Relaxed structures: Im-3m Li(110) on Pm-3m BaMoO3(110)

8 cells of Li(110) on 3 of BaMoO3(110), with [001] along [1-11]; the film is strained by +0.5% and +0.5% in the plane and −0.3% along its normal. The learned potential PET-MAD placed the film on the substrate, for up to three pairs of terminations. DFT then relaxed up to 6 Å on each side of the interface, with the rest of the substrate held and the rest of the film rigid, and the same atoms of each slab alone.

The interface (Ba15Li40Mo15O45), relaxed in r2SCAN+rVV10:
115
Lattice="4.0299 5.6992 0 -8.0599 5.6992 0 0 0 38.4" pbc="T T F"
O -2.012 4.242 6.718
O 2.018 4.242 6.718
O -2.012 9.942 6.718
Ba -0.003 0.063 7.951
Mo -2.018 3.026 8.014
Mo 2.012 3.026 8.014
Ba -4.033 5.762 7.951
Ba -0.003 5.762 7.951
Mo -2.018 8.725 8.014
O -4.029 2.864 8.054
O 0.001 2.864 8.054
O -4.029 8.563 8.054
O -6.045 7.083 9.385
O -2.015 7.083 9.385
O 2.015 7.083 9.385
O -2.015 4.202 9.544
O 2.015 4.202 9.544
O -2.015 9.902 9.544
O -0.001 0.003 10.847
O -4.031 5.703 10.847
O -0.001 5.703 10.847
Ba -0.004 2.821 10.888
Mo -6.046 5.703 10.867
Mo -2.016 5.703 10.867
Mo 2.014 5.703 10.867
Ba -4.034 8.52 10.888
Ba -0.004 8.52 10.888
O -2.015 1.425 12.302
O -6.045 4.274 12.302
O -2.015 4.274 12.302
O 2.015 4.274 12.302
O -6.045 7.124 12.302
O -2.015 7.124 12.302
Ba 0 0 13.726
O -4.03 2.85 13.726
Mo -2.015 2.85 13.726
O 0 2.85 13.726
Mo 2.015 2.85 13.726
Ba -4.03 5.699 13.726
Ba 0 5.699 13.726
O -4.03 8.549 13.726
Mo -2.015 8.549 13.726
O -2.014 1.469 15.144
O -6.039 4.303 15.144
O -2.021 4.306 15.144
O 2.011 4.298 15.141
O -6.041 7.169 15.153
O -2.015 7.173 15.155
O -0.002 0.039 16.578
Ba -4.041 2.906 16.572
Ba 0.006 2.902 16.567
O -0.004 5.741 16.584
Mo -6.038 5.757 16.599
O -4.029 5.758 16.609
Mo -2.018 5.763 16.601
Mo 2.007 5.751 16.581
Ba -4.03 8.6 16.596
O -6.035 4.277 17.979
O -2.02 4.299 17.967
O 1.999 4.285 17.977
O -6.072 7.103 18.047
O 2.005 7.11 18.003
O -1.974 7.104 18.055
Mo -2.024 2.799 19.377
Ba 0.008 5.612 19.448
O -4.032 8.424 19.42
Ba -4.042 11.357 19.365
O -0.008 2.78 19.518
Ba -4.039 5.626 19.49
Mo -6.061 8.473 19.459
Mo -1.996 8.489 19.453
O 0.004 8.479 19.536
O -2 4.163 20.868
O 2.194 4.164 20.899
O -2.22 9.88 20.894
Li -4.031 8.986 21.251
Li -3.303 2.928 21.644
Li -0.642 2.929 21.565
Li 2.054 5.608 22.045
Li -1.93 5.496 22.111
Li -6.167 5.638 22.061
Li 1.882 2.969 22.299
Li -1.859 8.686 22.275
Li -3.767 7.129 24.157
Li -1.598 1.575 24.363
Li -0.577 7.141 24.397
Li 0.371 4.348 24.599
Li -6.762 7.147 24.605
Li -4.539 10.031 24.599
Li -2.705 4.288 24.666
Li -5.59 4.327 24.8
Li -3.643 2.9 27.114
Li -0.62 2.9 27.114
Li -7.673 5.75 27.114
Li -4.65 5.75 27.114
Li -1.628 5.75 27.114
Li 1.395 5.75 27.114
Li -5.658 8.6 27.114
Li -2.635 8.6 27.114
Li -1.623 1.478 29.524
Li -5.653 4.328 29.524
Li -2.63 4.328 29.524
Li 0.392 4.328 29.524
Li -6.66 7.178 29.524
Li -3.638 7.178 29.524
Li -0.615 7.178 29.524
Li -4.645 10.027 29.524
Li -3.651 2.917 31.88
Li -0.629 2.917 31.88
Li -7.681 5.766 31.88
Li -4.659 5.766 31.88
Li -1.636 5.766 31.88
Li 1.386 5.766 31.88
Li -5.666 8.616 31.88
Li -2.644 8.616 31.88

The strained slab of Im-3m Li(110) alone (Li40), relaxed in r2SCAN+rVV10:
40
Lattice="4.0299 5.6992 0 -8.0599 5.6992 0 0 0 23.04" pbc="T T F"
Li -3.645 2.94 6.757
Li -0.622 2.94 6.757
Li -7.675 5.79 6.757
Li -4.652 5.79 6.757
Li -1.63 5.79 6.757
Li 1.393 5.79 6.757
Li -5.66 8.639 6.757
Li -2.637 8.64 6.757
Li -1.617 1.503 9.111
Li -5.647 4.352 9.111
Li -2.625 4.352 9.111
Li 0.398 4.352 9.111
Li -6.655 7.202 9.111
Li -3.633 7.202 9.111
Li -0.61 7.202 9.111
Li -4.64 10.052 9.111
Li -3.635 2.922 11.517
Li -0.613 2.922 11.517
Li -7.665 5.772 11.517
Li -4.643 5.772 11.517
Li -1.62 5.772 11.517
Li 1.402 5.772 11.517
Li -5.65 8.622 11.517
Li -2.628 8.622 11.517
Li -1.615 1.501 13.927
Li -5.645 4.35 13.927
Li -2.623 4.35 13.927
Li 0.4 4.35 13.927
Li -6.653 7.2 13.927
Li -3.63 7.2 13.927
Li -0.608 7.2 13.927
Li -4.638 10.049 13.927
Li -3.644 2.939 16.283
Li -0.621 2.939 16.283
Li -7.673 5.788 16.283
Li -4.651 5.788 16.283
Li -1.629 5.788 16.283
Li 1.394 5.788 16.283
Li -5.659 8.638 16.283
Li -2.636 8.638 16.283
